Relaxed structures: ScCuTe2

In ScCuTe2, every Cu atom was replaced by Ag or Au. Each began in the structure of ScCuTe2, and the atoms and the lattice relaxed within its symmetry.

ScCuTe2 (R3m), relaxed in PBEsol (Quantum ESPRESSO):
{"group": "R3m", "cell": {"a": 4.138, "c": 20.646}, "sites": [["Cu", "3a", 0, 0, 0.9999], ["Sc", "3a", 0, 0, 0.8652], ["Te", "3a", 0, 0, 0.1227], ["Te", "3a", 0, 0, 0.6201]]}

ScCuTe2 (R3m), relaxed in rMS-RPBEl (VASP):
{"group": "R3m", "cell": {"a": 4.209, "c": 20.855}, "sites": [["Cu", "3a", 0, 0, 0.0003], ["Sc", "3a", 0, 0, 0.1352], ["Te", "3a", 0, 0, 0.3789], ["Te", "3a", 0, 0, 0.8777]]}

ScCuTe2 (R3m), relaxed in r2SCAN (GPAW):
{"group": "R3m", "cell": {"a": 4.196, "c": 20.768}, "sites": [["Cu", "3a", 0, 0, 0.0003], ["Sc", "3a", 0, 0, 0.1353], ["Te", "3a", 0, 0, 0.3795], ["Te", "3a", 0, 0, 0.877]]}

ScAgTe2 (R3m), relaxed in PBEsol (Quantum ESPRESSO):
{"group": "R3m", "cell": {"a": 4.207, "c": 22.032}, "sites": [["Ag", "3a", 0, 0, 0.006], ["Sc", "3a", 0, 0, 0.8649], ["Te", "3a", 0, 0, 0.1281], ["Te", "3a", 0, 0, 0.6091]]}

ScAuTe2 (R3m), relaxed in PBEsol (Quantum ESPRESSO):
{"group": "R3m", "cell": {"a": 4.283, "c": 21.259}, "sites": [["Au", "3a", 0, 0, 0.0027], ["Sc", "3a", 0, 0, 0.8651], ["Te", "3a", 0, 0, 0.1281], ["Te", "3a", 0, 0, 0.6121]]}

ScAuTe2 (R3m), relaxed in rMS-RPBEl (VASP):
{"group": "R3m", "cell": {"a": 4.381, "c": 21.168}, "sites": [["Au", "3a", 0, 0, 0.9996], ["Sc", "3a", 0, 0, 0.1356], ["Te", "3a", 0, 0, 0.3843], ["Te", "3a", 0, 0, 0.8725]]}

ScAuTe2 (R3m), relaxed in r2SCAN (GPAW):
{"group": "R3m", "cell": {"a": 4.339, "c": 21.364}, "sites": [["Au", "3a", 0, 0, 0.9974], ["Sc", "3a", 0, 0, 0.1354], ["Te", "3a", 0, 0, 0.3874], ["Te", "3a", 0, 0, 0.8718]]}
